Relaxed point defects in MgZnSi2P4 (I-4)

Each is one defect in a periodic cell, named by the atoms that it adds and removes. Nearby atoms may have rearranged, and its site needn't be the most stable one. Unless it was free, the lattice is the bulk crystal's, which may come from another functional.

One interstitial P atom (Mg6P25Si12Zn6, charge +2, atomic moments summing to 0.5 μB), loosely relaxed in r2SCAN+rVV10:
49
Lattice="2.7567 -8.2702 -5.2026 2.7567 8.2702 -5.2026 8.2702 -2.7567 5.2026" pbc="T T T"
Zn 5.485 -2.792 -7.752
Zn 5.46 2.716 -7.827
P 4.132 -4.269 -6.5
P 6.844 -1.208 -6.536
P 4.167 1.196 -6.537
Si 5.443 -5.505 -5.177
Mg 8.158 -2.831 -5.222
Mg 13.728 -2.735 -5.21
Si 5.507 -0.023 -5.219
Si 5.449 5.559 -5.206
Mg 2.718 -2.75 -5.13
P 10.039 -1.648 -4.04
P 4.249 -6.857 -3.861
P 12.289 -4.27 -3.871
P 6.55 1.621 -3.942
P 4.17 4.234 -3.921
P 6.66 -4.203 -3.809
P 4.297 -1.283 -3.833
P 8.59 1.209 -3.366
Zn 8.345 -0.992 -2.718
Si 5.488 -8.271 -2.633
Zn 8.243 -5.513 -2.584
Si 11.119 -2.905 -2.558
Si 5.411 -2.799 -2.595
Zn 2.741 0.079 -2.632
Si 5.364 2.92 -2.552
P 9.595 -9.452 -1.368
P 6.907 -7.078 -1.369
P 3.944 -3.962 -1.37
P 1.429 -1.452 -1.353
P 9.49 1.7 -1.413
P 6.896 4.052 -1.383
P 9.579 -3.993 -1.32
P 4.034 1.601 -1.332
P 6.799 -1.633 -1.248
Mg 5.584 -5.352 -0.184
Mg 10.944 0.009 -0.118
Si 8.263 -8.25 -0.033
Si 8.28 -2.754 0.034
Mg 5.452 0.07 -0.007
Si 8.136 2.826 0.035
P 3.943 -1.411 1.311
P 9.475 -1.36 1.317
P 6.999 1.444 1.341
P 9.417 -6.949 1.385
P 7.042 -4.035 1.351
Si 8.307 -5.407 2.589
Zn 5.491 -2.686 2.576
Si 8.255 0.045 2.594

One interstitial P atom (Mg6P25Si12Zn6, charge -2, atomic moments summing to 0.4 μB), loosely relaxed in r2SCAN+rVV10:
49
Lattice="2.7567 -8.2702 -5.2026 2.7567 8.2702 -5.2026 8.2702 -2.7567 5.2026" pbc="T T T"
Zn 5.535 -2.788 -7.851
Si 8.256 -0.051 -7.812
P 4.269 -4.361 -6.593
P 4.157 1.221 -6.554
P 6.836 -1.251 -6.548
Si 5.525 -5.581 -5.226
Mg 8.306 -2.79 -5.208
Si 5.5 -0.007 -5.225
Si 5.544 5.467 -5.2
Mg 8.25 2.804 -5.085
P 4.284 -6.909 -3.896
P 12.271 -4.216 -3.902
P 6.66 -4.149 -3.907
P 4.285 -1.388 -3.935
P 9.858 -1.33 -3.9
P 6.7 1.317 -3.863
P 4.307 4.125 -3.879
P 9.591 -6.394 -3.311
Si 11.042 -2.782 -2.651
Zn 2.756 -5.534 -2.643
Si 5.499 -2.759 -2.634
Zn 8.349 0.053 -2.62
Si 5.513 2.721 -2.571
Zn 8.321 5.437 -2.599
Zn 2.971 -0.122 -2.507
Zn 7.859 -5.303 -2.325
P 9.752 1.721 -1.54
P 9.625 -9.464 -1.424
P 4.104 -4.01 -1.355
P 9.545 -3.88 -1.363
P 1.521 -1.577 -1.356
P 6.909 -1.482 -1.355
P 6.968 3.907 -1.324
P 6.796 -7.096 -1.221
P 4.21 1.469 -1.228
Mg 11.055 -5.507 -0.248
Si 8.306 -8.275 -0.059
Si 8.372 -2.603 0.031
Mg 10.92 0.015 -0.026
Si 8.201 2.633 0.116
Mg 5.714 0.134 0.281
P 8.313 0.41 0.322
P 9.617 -6.93 1.174
P 7.165 -4.034 1.258
P 4.021 -1.448 1.346
P 9.691 -1.603 1.553
Si 8.44 -5.475 2.418
Si 8.284 0.079 2.507
Mg 8.265 -2.802 5.09

One interstitial Mg atom (Mg7P24Si12Zn6, charge +2), relaxed in r2SCAN+rVV10:
49
Lattice="2.7567 -8.2702 -5.2026 2.7567 8.2702 -5.2026 8.2702 -2.7567 5.2026" pbc="T T T"
Mg 5.515 0.002 -10.364
Zn 5.68 -2.594 -7.642
P 4.355 1.066 -6.68
P 4.13 -4.29 -6.494
P 6.977 -1.173 -6.429
Si 5.52 -5.51 -5.186
Mg 8.294 -2.772 -5.072
Mg 2.722 -2.723 -5.135
Si 5.553 -0.02 -5.148
Si 10.993 0.02 -5.147
P 4.192 4.154 -3.954
P 4.299 -6.829 -3.857
P 12.19 -4.219 -3.906
P 6.725 1.376 -3.854
P 6.693 -4.174 -3.82
P 4.292 -1.308 -3.838
P 9.821 -1.316 -3.781
Si 5.542 -8.224 -2.591
Zn 2.806 -5.463 -2.615
Zn 8.252 -5.469 -2.556
Si 11.026 -2.794 -2.59
Si 5.485 -2.74 -2.573
Zn 2.751 0.048 -2.607
Zn 8.214 0.003 -2.582
Si 5.434 2.753 -2.636
P 1.404 -1.489 -1.357
P 6.829 4.039 -1.408
P 9.513 -9.536 -1.269
P 6.954 -7.029 -1.31
P 9.6 -3.952 -1.305
P 4.064 -3.946 -1.307
P 6.914 -1.521 -1.325
P 4.071 1.555 -1.33
P 9.544 1.593 -1.332
Mg 11.14 -0.197 -0.402
Si 8.106 2.828 -0.085
Mg 5.517 -5.475 0.002
Si 2.706 -2.718 -0.022
Si 8.262 -2.709 -0.005
Mg 5.473 -0.009 0.009
P 7.054 -4.038 1.342
P 3.924 -1.422 1.346
P 9.488 -1.327 1.336
Mg 9.844 1.368 1.284
P 9.464 -6.931 1.395
P 7.007 1.437 1.364
Si 8.261 -5.461 2.598
Zn 5.475 -2.743 2.559
Si 8.15 -0.06 2.71

One interstitial Mg atom (Mg7P24Si12Zn6, charge +1, atomic moments summing to 0.3 μB), relaxed in r2SCAN+rVV10:
49
Lattice="2.7567 -8.2702 -5.2026 2.7567 8.2702 -5.2026 8.2702 -2.7567 5.2026" pbc="T T T"
Mg 5.497 -0.008 -10.363
Zn 5.691 -2.592 -7.639
P 4.372 1.058 -6.683
P 4.145 -4.298 -6.497
P 6.989 -1.176 -6.407
Si 5.523 -5.51 -5.179
Mg 2.729 -2.728 -5.149
Si 5.562 -0.014 -5.143
Si 10.97 0.014 -5.146
Mg 8.305 -2.763 -5.044
P 4.297 -6.839 -3.861
P 12.203 -4.233 -3.871
P 4.198 4.154 -3.947
P 6.696 -4.174 -3.809
P 4.283 -1.299 -3.839
P 6.725 1.382 -3.838
P 9.82 -1.3 -3.747
Si 5.537 -8.238 -2.591
Zn 2.803 -5.462 -2.64
Zn 8.255 -5.488 -2.569
Si 11.029 -2.794 -2.589
Si 5.482 -2.731 -2.577
Zn 8.217 0.01 -2.585
Zn 2.732 0.053 -2.615
Si 5.43 2.765 -2.635
P 1.388 -1.494 -1.369
P 6.818 4.053 -1.389
P 9.506 -9.531 -1.266
P 6.944 -7.028 -1.316
P 9.595 -3.952 -1.305
P 4.057 -3.945 -1.316
P 6.912 -1.518 -1.325
P 4.069 1.556 -1.328
P 9.548 1.582 -1.329
Mg 11.142 -0.2 -0.428
Si 8.129 2.824 -0.081
Mg 5.512 -5.476 0.006
Si 2.694 -2.718 -0.03
Si 8.266 -2.704 -0.004
Mg 5.476 0 0.014
P 7.042 -4.031 1.344
P 3.922 -1.426 1.334
P 9.5 -1.315 1.312
Mg 9.872 1.364 1.283
P 9.459 -6.931 1.377
P 7.022 1.434 1.362
Si 8.238 -5.478 2.585
Zn 5.464 -2.736 2.568
Si 8.162 -0.057 2.697

One interstitial Zn atom (Mg6P24Si12Zn7, charge +2), relaxed in r2SCAN+rVV10:
49
Lattice="2.7567 -8.2702 -5.2026 2.7567 8.2702 -5.2026 8.2702 -2.7567 5.2026" pbc="T T T"
Zn 5.548 -2.722 -7.777
P 4.222 -4.281 -6.535
P 6.862 -1.184 -6.527
P 4.199 1.24 -6.524
Mg 2.792 -8.253 -5.175
Si 5.522 -5.506 -5.191
Mg 2.775 -2.763 -5.202
Mg 8.278 -2.722 -5.202
Si 5.532 0.021 -5.205
Mg 2.884 2.781 -5.132
P 6.736 -4.15 -3.879
P 4.302 -1.311 -3.889
P 9.833 -1.321 -3.861
P 6.727 1.36 -3.853
P 4.327 -6.832 -3.85
P 12.286 -4.127 -3.801
P 4.343 4.239 -3.825
Si 5.469 -2.762 -2.656
Zn 8.289 0.023 -2.742
Si 5.528 -8.263 -2.596
Zn 2.792 -5.517 -2.587
Zn 8.184 -5.471 -2.565
Si 11.039 -2.721 -2.574
Zn 2.847 -0.017 -2.564
Si 5.546 2.796 -2.585
P 9.625 -3.994 -1.351
P 4.102 1.583 -1.35
P 9.605 -9.498 -1.308
P 6.963 -7.063 -1.336
P 4.105 -3.954 -1.335
P 6.933 -1.602 -1.317
P 1.441 -1.518 -1.337
P 9.653 1.613 -1.285
P 6.958 4.005 -1.311
Zn 8.297 -0.007 -0.159
Si 8.29 -8.259 0.013
Mg 5.516 -5.527 -0.025
Si 8.248 -2.879 0.013
Si 2.787 -2.731 0.001
Mg 5.422 0.004 0.014
Si 8.319 2.881 0.038
P 9.533 -6.956 1.346
P 7.103 1.442 1.342
P 7.035 -4.142 1.374
P 3.988 -1.432 1.377
P 9.446 -1.44 1.352
Si 8.355 -5.514 2.565
Zn 5.533 -2.753 2.619
Si 8.277 0.006 2.714

One interstitial Si atom (Mg6P24Si13Zn6, charge +4), relaxed in r2SCAN+rVV10:
49
Lattice="2.7567 -8.2702 -5.2026 2.7567 8.2702 -5.2026 8.2702 -2.7567 5.2026" pbc="T T T"
Zn 5.504 -2.755 -7.851
Si 8.056 -0.015 -7.817
Zn 5.485 2.72 -7.808
P 4.252 -4.226 -6.484
P 6.758 -1.248 -6.534
P 4.174 1.225 -6.538
Si 5.537 -5.52 -5.201
Mg 8.219 -2.741 -5.205
Si 5.488 0.018 -5.203
Mg 2.802 2.82 -5.206
Mg 2.793 -2.759 -5.111
Si 10.996 -0.018 -5.01
P 4.219 -6.842 -3.945
P 6.739 -4.208 -3.856
P 6.767 1.33 -3.909
P 4.367 4.276 -3.883
P 12.127 -4.26 -3.826
P 9.756 -1.379 -3.818
P 4.334 -1.31 -3.834
Si 8.267 -8.291 -2.817
Si 5.525 2.758 -2.687
Si 5.545 -2.753 -2.634
Si 11.009 -2.752 -2.553
Zn 2.779 -0.007 -2.624
Zn 8.249 0.015 -2.606
Si 11.013 2.754 -2.563
Zn 8.246 5.306 -2.602
Zn 8.318 -5.284 -2.544
P 9.58 -9.386 -1.352
P 6.952 -7.172 -1.393
P 4.12 -3.997 -1.427
P 7.002 -1.598 -1.361
P 1.448 -1.52 -1.368
P 4.063 1.6 -1.414
P 9.569 1.529 -1.337
P 6.85 3.958 -1.328
P 9.666 -3.954 -1.222
Mg 5.517 0.003 -0.354
Si 2.779 -2.811 -0.147
Si 8.232 2.777 -0.087
Mg 5.511 -5.427 0.01
Si 8.311 -2.72 0.045
Mg 10.976 5.348 0.038
P 7.097 -4.081 1.341
P 9.556 -1.395 1.349
P 9.475 -6.918 1.389
P 3.951 -1.393 1.412
P 7.061 1.397 1.471
Si 8.469 0.025 2.655

One interstitial Si atom (Mg6P24Si13Zn6, charge +3, atomic moments summing to 0.5 μB), loosely relaxed in r2SCAN+rVV10:
49
Lattice="2.7567 -8.2702 -5.2026 2.7567 8.2702 -5.2026 8.2702 -2.7567 5.2026" pbc="T T T"
Zn 5.509 -2.757 -7.847
Si 8.096 -0.001 -7.83
Zn 5.496 2.739 -7.778
P 4.23 -4.245 -6.515
P 6.785 -1.241 -6.545
P 4.181 1.216 -6.537
Si 5.522 -5.516 -5.211
Mg 8.234 -2.744 -5.207
Si 5.496 0.005 -5.203
Mg 2.788 2.795 -5.221
Mg 2.736 8.156 -5.165
Mg 2.783 -2.769 -5.14
Si 11.005 -0.009 -5.014
P 4.226 -6.82 -3.914
P 6.727 -4.2 -3.868
P 6.742 1.326 -3.883
P 4.331 4.233 -3.887
P 12.172 -4.219 -3.839
P 9.764 -1.369 -3.811
P 4.325 -1.328 -3.846
Si 8.261 -8.273 -2.758
Si 5.508 2.761 -2.665
Zn 8.297 -5.338 -2.574
Si 5.534 -2.762 -2.624
Si 11.019 -2.758 -2.563
Zn 2.781 -0.014 -2.625
Zn 8.254 0.019 -2.599
Si 11.018 2.759 -2.568
Zn 8.25 5.35 -2.615
P 4.111 -3.982 -1.38
P 6.996 -1.595 -1.372
P 1.443 -1.52 -1.36
P 4.058 1.59 -1.404
P 9.604 -9.413 -1.323
P 6.92 -7.126 -1.33
P 9.65 -3.976 -1.263
P 9.576 1.54 -1.337
P 6.874 3.964 -1.335
Mg 5.524 0.004 -0.317
Si 2.753 -2.796 -0.097
Si 8.257 2.791 -0.061
Mg 5.493 -5.444 0.042
Si 8.302 -2.743 0.021
P 7.092 -4.084 1.341
P 3.977 -1.361 1.344
P 9.551 -1.423 1.331
P 9.491 -6.919 1.401
P 7.053 1.371 1.388
Si 8.441 0.006 2.613

P in place of one Mg atom (Mg5P25Si12Zn6, charge +3), relaxed in r2SCAN+rVV10:
48
Lattice="2.7567 -8.2702 -5.2026 2.7567 8.2702 -5.2026 8.2702 -2.7567 5.2026" pbc="T T T"
P 5.516 -0.001 -10.399
Zn 5.582 -2.743 -7.785
Si 8.255 -0.113 -7.77
Zn 5.432 2.773 -7.792
P 4.185 -4.275 -6.57
P 6.839 -1.26 -6.462
P 4.203 1.223 -6.524
Si 5.482 -5.54 -5.29
Si 5.499 0.002 -5.172
Mg 2.779 2.783 -5.221
Mg 8.196 -2.877 -5.099
Si 11.002 -0.03 -5.122
Si 5.498 5.544 -5.112
P 12.388 -4.089 -3.95
P 4.159 -6.944 -3.942
P 9.776 -1.367 -3.858
P 4.256 -1.331 -3.856
P 6.743 1.349 -3.888
P 6.584 -4.318 -3.769
P 4.287 4.188 -3.842
Zn 8.294 -5.523 -2.615
Si 5.461 -2.738 -2.592
Si 11.057 -2.685 -2.601
Zn 8.232 -0.003 -2.633
Zn 2.776 0.06 -2.615
Si 5.533 2.756 -2.616
Si 10.939 2.792 -2.649
Zn 8.277 5.444 -2.598
P 6.999 -7.12 -1.392
P 9.639 -3.986 -1.404
P 3.978 -3.905 -1.363
P 6.937 -1.547 -1.364
P 9.612 1.52 -1.391
P 1.323 -1.396 -1.258
P 4.116 1.531 -1.341
P 6.929 3.977 -1.315
P 9.714 -9.604 -1.249
Mg 5.497 -5.512 -0.086
Si 8.302 -2.748 -0.062
Si 8.328 2.753 -0.087
Mg 11.02 -5.509 -0.019
Mg 5.586 0.045 0.009
P 9.48 -6.903 1.343
P 7.037 -4.065 1.257
P 9.527 -1.439 1.291
P 4.029 -1.408 1.36
P 7.15 1.48 1.37
Si 8.376 -0.023 2.561

P in place of one Mg atom (Mg5P25Si12Zn6, charge +1), relaxed in r2SCAN+rVV10:
48
Lattice="2.7567 -8.2702 -5.2026 2.7567 8.2702 -5.2026 8.2702 -2.7567 5.2026" pbc="T T T"
Si 8.208 -0.072 -7.856
Zn 5.431 2.715 -7.867
Zn 5.588 -2.737 -7.838
P 4.184 -4.269 -6.609
P 6.837 -1.236 -6.508
P 4.176 1.235 -6.513
Si 5.441 -5.559 -5.3
Mg 8.241 -2.818 -5.169
Si 5.494 -0.009 -5.182
Si 5.637 5.396 -5.163
Mg 2.75 2.751 -5.133
Mg 8.279 2.766 -5.117
P 4.098 -7.013 -4.038
P 12.418 -4.051 -3.967
P 6.63 -4.27 -3.891
P 4.259 -1.35 -3.853
P 9.774 -1.298 -3.888
P 6.727 1.302 -3.83
P 4.349 4.149 -3.836
Si 11.068 -2.666 -2.66
Zn 8.25 -5.502 -2.646
Si 5.49 -2.794 -2.615
Zn 2.751 -0.021 -2.559
Zn 8.25 -0.023 -2.569
Si 5.536 2.729 -2.572
P 6.82 -6.98 -1.43
P 4.112 -4.084 -1.387
P 9.629 -3.957 -1.429
P 6.922 -1.584 -1.333
P 4.097 1.509 -1.326
P 9.638 1.527 -1.337
P 6.964 3.983 -1.333
P 9.54 -9.352 -1.203
P 1.528 -1.601 -1.171
Si 8.347 2.793 -0.054
Si 8.139 -8.134 -0.01
Mg 11.014 -5.504 -0.047
Si 8.299 -2.767 -0.012
Mg 5.566 0.021 0.026
P 9.456 -6.88 1.33
P 7.123 1.502 1.339
P 7.089 -4.052 1.398
P 4.03 -1.445 1.358
P 9.469 -1.444 1.39
Si 8.246 0.014 2.614
Si 8.299 -5.481 2.653
Zn 5.567 -2.697 2.684
P 8.293 -2.822 4.989

P in place of one Mg atom (Mg5P25Si12Zn6, charge +2, atomic moments summing to 0.5 μB), relaxed in r2SCAN+rVV10:
48
Lattice="2.7567 -8.2702 -5.2026 2.7567 8.2702 -5.2026 8.2702 -2.7567 5.2026" pbc="T T T"
Zn 5.59 -2.748 -7.806
Si 8.232 -0.089 -7.811
Zn 5.433 2.739 -7.826
P 4.183 -4.277 -6.586
P 6.838 -1.245 -6.484
P 4.189 1.229 -6.514
Si 5.46 -5.553 -5.288
Si 5.497 -0.004 -5.173
Si 10.947 0.063 -5.174
Mg 2.761 2.764 -5.171
Mg 8.26 2.762 -5.201
Mg 8.225 -2.842 -5.136
Si 5.568 5.466 -5.14
P 4.129 -6.985 -3.981
P 12.412 -4.075 -3.949
P 4.256 -1.339 -3.852
P 9.783 -1.327 -3.874
P 6.735 1.323 -3.852
P 6.616 -4.289 -3.837
P 4.32 4.165 -3.839
Zn 8.273 -5.509 -2.629
Si 5.476 -2.769 -2.607
Si 11.065 -2.676 -2.629
Zn 2.758 0.02 -2.586
Zn 8.243 -0.017 -2.593
Si 5.535 2.741 -2.59
Zn 8.297 5.509 -2.572
P 6.901 -7.041 -1.411
P 4.047 -3.999 -1.376
P 9.637 -3.971 -1.416
P 9.629 1.523 -1.363
P 9.588 -9.448 -1.259
P 6.927 -1.568 -1.348
P 4.103 1.52 -1.333
P 6.95 3.984 -1.328
P 1.438 -1.518 -1.22
Si 8.344 2.779 -0.073
Mg 11.019 -5.507 -0.033
Si 8.299 -2.761 -0.038
Mg 5.576 0.034 0.016
P 9.473 -6.895 1.336
P 7.064 -4.064 1.327
P 9.49 -1.442 1.344
P 7.138 1.498 1.348
P 4.024 -1.424 1.353
Si 8.244 -5.484 2.602
Si 8.303 0.001 2.585
P 8.29 -2.792 5.109

Mg in place of one P atom (Mg7P23Si12Zn6, charge +1), loosely relaxed in r2SCAN+rVV10:
48
Lattice="2.7567 -8.2702 -5.2026 2.7567 8.2702 -5.2026 8.2702 -2.7567 5.2026" pbc="T T T"
Zn 5.502 -2.839 -7.933
P 6.866 -1.332 -6.761
P 4.201 -4.267 -6.55
P 4.188 1.198 -6.596
Si 5.758 0.053 -5.466
Si 5.509 -5.499 -5.204
Mg 2.781 -2.694 -5.206
Mg 8.186 -2.686 -5.178
Mg 2.795 2.736 -5.224
Mg 7.825 2.429 -4.955
P 4.337 4.187 -3.957
P 4.306 -6.856 -3.903
P 6.752 -4.201 -3.858
P 12.289 -4.187 -3.898
P 9.886 -1.381 -3.927
P 4.437 -1.259 -3.937
Mg 6.078 0.496 -2.954
Si 5.543 -8.301 -2.669
Zn 2.75 -5.507 -2.654
Zn 2.828 0.083 -2.658
Si 5.512 -2.806 -2.633
Si 11.067 -2.8 -2.632
Si 5.663 2.983 -2.587
Zn 8.201 -5.526 -2.512
Zn 8.762 -0.227 -2.324
P 9.612 -9.429 -1.385
P 1.469 -1.481 -1.438
P 6.907 -1.489 -1.365
P 4.171 1.677 -1.386
P 6.813 -7.041 -1.255
P 4.096 -4.015 -1.316
P 9.582 -3.947 -1.349
P 9.624 1.647 -1.336
P 6.988 4.18 -1.247
Si 2.752 -2.725 -0.08
Si 8.279 -8.23 -0.042
Si 8.249 -2.758 0.01
Si 8.233 2.831 0.008
Mg 5.484 0.083 0.084
P 6.941 -4.15 1.236
P 9.495 -6.907 1.306
P 4.001 -1.435 1.277
P 9.466 -1.398 1.32
P 7.046 1.488 1.365
Si 8.286 -5.45 2.515
Zn 5.568 -2.714 2.559
Si 8.283 0.052 2.588
Mg 8.28 -2.734 5.138

Mg in place of one P atom (Mg7P23Si12Zn6, charge +3), loosely relaxed in r2SCAN+rVV10:
48
Lattice="2.7567 -8.2702 -5.2026 2.7567 8.2702 -5.2026 8.2702 -2.7567 5.2026" pbc="T T T"
Zn 5.461 -2.776 -7.858
P 6.907 -1.289 -6.681
P 4.231 1.219 -6.611
P 4.222 -4.286 -6.547
Si 5.613 -0.048 -5.405
Si 5.496 -5.486 -5.162
Mg 8.247 -2.738 -5.194
Mg 8.067 2.582 -5.058
P 9.91 -1.411 -3.955
P 4.278 4.231 -3.996
P 4.308 -6.861 -3.897
P 6.776 -4.208 -3.86
P 12.287 -4.192 -3.924
P 4.383 -1.296 -3.91
Mg 6.018 0.497 -2.86
Zn 2.784 -5.484 -2.662
Zn 2.753 0.049 -2.689
Si 5.55 -8.264 -2.649
Si 5.53 -2.817 -2.629
Si 11.083 -2.809 -2.625
Zn 8.237 -5.513 -2.513
Zn 8.721 -0.259 -2.402
Si 5.364 3.165 -2.437
P 9.62 -9.441 -1.375
P 9.6 -3.937 -1.352
P 1.455 -1.488 -1.427
P 6.909 -1.489 -1.379
P 4.138 1.619 -1.395
P 9.598 1.614 -1.404
P 7.033 4.066 -1.369
P 6.875 -7.045 -1.282
P 4.098 -4.002 -1.323
Si 2.776 -2.687 -0.087
Mg 11.026 -0.025 -0.078
Si 8.302 -8.238 -0.035
Mg 11.018 -5.491 -0.024
Si 8.279 -2.735 -0.01
Si 8.256 2.754 0.019
Mg 5.512 0.046 0.128
P 9.5 -6.923 1.321
P 6.995 -4.102 1.256
P 3.982 -1.425 1.308
P 9.478 -1.385 1.302
P 7.05 1.476 1.387
Si 8.296 -5.46 2.515
Zn 5.588 -2.671 2.53
Si 8.29 0.033 2.595
Mg 8.286 -2.735 5.138

Mg in place of one P atom (Mg7P23Si12Zn6, charge +5), loosely relaxed in r2SCAN+rVV10:
48
Lattice="2.7567 -8.2702 -5.2026 2.7567 8.2702 -5.2026 8.2702 -2.7567 5.2026" pbc="T T T"
Zn 5.436 -2.848 -7.89
P 6.935 -1.355 -6.675
P 4.222 1.197 -6.663
P 4.211 -4.258 -6.491
Si 5.319 -0.39 -5.66
Mg 8.264 -2.819 -5.177
Mg 2.734 -2.709 -5.16
Si 5.471 -5.474 -5.113
P 12.301 -4.241 -3.953
P 9.941 -1.455 -3.992
P 4.269 4.206 -4.025
P 4.275 -6.873 -3.894
P 6.772 -4.222 -3.813
P 4.427 -1.171 -3.803
Si 5.523 -8.256 -2.666
Zn 2.796 -5.486 -2.679
Si 11.079 -2.866 -2.682
Mg 6.049 0.538 -2.681
Si 5.554 -2.811 -2.608
Zn 2.663 0.126 -2.634
Zn 8.262 -5.524 -2.488
Zn 8.749 -0.345 -2.416
Si 5.257 3.227 -2.356
P 9.541 1.602 -1.492
P 9.642 -9.44 -1.375
P 4.061 -3.961 -1.368
P 1.445 -1.496 -1.423
P 7.063 4.002 -1.45
P 6.88 -7.095 -1.291
P 9.618 -3.93 -1.337
P 6.912 -1.483 -1.346
P 4.109 1.615 -1.339
Si 8.32 -8.257 -0.051
Mg 5.643 -5.359 -0.095
Si 2.768 -2.67 -0.076
Mg 11.014 0 -0.149
Si 8.349 -2.673 0.015
Si 8.247 2.71 0.003
Mg 5.498 0.034 0.209
P 9.482 -6.95 1.343
P 7.09 -3.989 1.315
P 3.956 -1.442 1.34
P 9.515 -1.291 1.305
P 7.046 1.484 1.402
Si 8.3 -5.46 2.516
Zn 5.589 -2.635 2.548
Si 8.293 0.07 2.621
Mg 8.269 -2.752 5.127

Mg in place of one P atom (Mg7P23Si12Zn6, charge -1), loosely relaxed in r2SCAN+rVV10:
48
Lattice="2.7567 -8.2702 -5.2026 2.7567 8.2702 -5.2026 8.2702 -2.7567 5.2026" pbc="T T T"
Zn 5.443 -2.77 -7.894
P 6.834 -1.298 -6.715
P 4.133 1.179 -6.64
P 4.19 -4.288 -6.532
Si 5.705 0.141 -5.471
Si 5.517 -5.514 -5.183
Mg 2.806 -2.686 -5.163
Mg 2.772 2.67 -5.195
Mg 8.182 -2.658 -5.141
Mg 7.793 2.165 -4.707
P 4.298 -6.857 -3.876
P 12.213 -4.187 -3.892
P 4.458 -1.251 -3.884
P 9.836 -1.34 -3.878
P 4.222 4.251 -3.927
P 6.736 -4.197 -3.828
Mg 6.047 0.55 -2.996
Si 10.989 -2.781 -2.656
Zn 8.484 0.098 -2.68
Si 5.579 3.004 -2.662
Si 5.54 -8.304 -2.639
Zn 2.759 -5.489 -2.598
Zn 2.82 0.064 -2.61
Zn 8.204 -5.547 -2.504
Si 5.527 -2.806 -2.534
P 9.601 -9.46 -1.356
P 1.48 -1.506 -1.401
P 7.002 -1.523 -1.358
P 4.166 1.662 -1.366
P 9.58 -3.982 -1.317
P 6.813 -7.046 -1.228
P 4.136 -4.082 -1.201
P 9.672 1.577 -1.237
P 6.928 4.128 -1.234
Si 8.266 -8.26 -0.003
Si 2.744 -2.763 -0.039
Si 8.19 -2.831 0.044
Mg 5.527 0.011 0.042
Si 8.235 2.782 -0.008
P 9.502 -6.908 1.334
P 6.927 -4.246 1.298
P 4 -1.442 1.297
P 9.441 -1.463 1.351
P 7.038 1.45 1.374
Si 8.265 -5.496 2.599
Zn 5.543 -2.774 2.592
Si 8.275 0.012 2.602
Mg 8.273 -2.766 5.177

Mg in place of one P atom (Mg7P23Si12Zn6, charge -3), loosely relaxed in r2SCAN+rVV10:
48
Lattice="2.7567 -8.2702 -5.2026 2.7567 8.2702 -5.2026 8.2702 -2.7567 5.2026" pbc="T T T"
Mg 5.526 0.023 -10.355
Zn 5.462 -2.745 -7.87
P 4.11 1.31 -6.751
P 6.851 -1.248 -6.714
P 4.169 -4.271 -6.531
Si 6.17 0.771 -6.078
Si 5.459 -5.534 -5.178
Mg 8.155 -2.686 -5.16
Mg 2.86 -2.624 -5.172
Si 5.533 5.476 -5.172
Mg 2.822 2.673 -5.146
Mg 8.002 2.27 -4.811
P 12.207 -4.189 -3.896
P 9.831 -1.329 -3.929
P 4.275 -6.82 -3.805
P 6.677 -4.192 -3.822
P 4.261 4.229 -3.83
P 4.386 -1.351 -3.706
Mg 6.052 0.45 -3.545
Zn 8.473 0.216 -2.787
Si 5.547 -8.303 -2.663
Zn 2.774 -5.373 -2.66
Si 11 -2.738 -2.685
Zn 8.237 -5.532 -2.577
Si 5.552 2.81 -2.635
Si 5.466 -2.83 -2.454
Zn 2.803 -0.026 -2.5
P 9.616 -3.976 -1.355
P 7.042 -1.541 -1.421
P 9.626 -9.485 -1.336
P 6.9 -7.046 -1.298
P 1.442 -1.528 -1.27
P 4.112 1.635 -1.303
P 6.905 4.05 -1.268
P 9.695 1.54 -1.239
P 4.149 -4.13 -1.121
Mg 5.575 -0.001 -0.097
Si 8.296 -8.233 -0.032
Si 8.224 -2.823 0.003
Si 8.253 2.763 -0.028
P 9.481 -6.804 1.278
P 6.965 -4.202 1.332
P 4.072 -1.426 1.271
P 7.061 1.414 1.336
P 9.481 -1.502 1.371
Si 8.274 -5.471 2.635
Zn 5.525 -2.779 2.59
Si 8.295 -0.012 2.601

Mg in place of one P atom (Mg7P23Si12Zn6, charge +2, atomic moments summing to 0.5 μB), loosely relaxed in r2SCAN+rVV10:
48
Lattice="2.7567 -8.2702 -5.2026 2.7567 8.2702 -5.2026 8.2702 -2.7567 5.2026" pbc="T T T"
Zn 5.487 -2.803 -7.9
P 6.895 -1.311 -6.718
P 4.216 -4.272 -6.554
P 4.207 1.211 -6.6
Si 5.654 -0.032 -5.438
Si 5.509 -5.493 -5.193
Mg 8.221 -2.718 -5.185
Mg 7.968 2.532 -4.993
P 4.31 4.219 -3.975
P 4.309 -6.853 -3.904
P 6.764 -4.206 -3.86
P 12.29 -4.185 -3.91
P 9.896 -1.393 -3.941
P 4.398 -1.292 -3.923
Mg 6.027 0.48 -2.902
Si 5.546 -8.275 -2.661
Zn 2.772 -5.498 -2.654
Zn 2.785 0.064 -2.674
Si 5.522 -2.818 -2.629
Si 11.074 -2.802 -2.63
Si 5.537 3.037 -2.552
Zn 8.219 -5.517 -2.512
Zn 8.736 -0.245 -2.364
P 9.613 -9.432 -1.383
P 9.591 -3.938 -1.35
P 1.46 -1.483 -1.43
P 6.906 -1.49 -1.372
P 4.154 1.642 -1.394
P 9.61 1.627 -1.371
P 6.841 -7.038 -1.264
P 4.096 -4.006 -1.315
P 7.004 4.126 -1.301
Si 2.766 -2.699 -0.08
Si 8.291 -8.232 -0.036
Mg 11.026 -5.48 -0.022
Si 8.267 -2.742 0
Mg 11.049 -0.014 -0.045
Si 8.247 2.798 0.008
Mg 5.499 0.069 0.109
P 9.499 -6.917 1.32
P 6.975 -4.12 1.25
P 3.996 -1.425 1.297
P 9.473 -1.387 1.311
P 7.051 1.489 1.376
Si 8.292 -5.456 2.518
Zn 5.574 -2.699 2.551
Si 8.286 0.047 2.591
Mg 8.282 -2.728 5.137
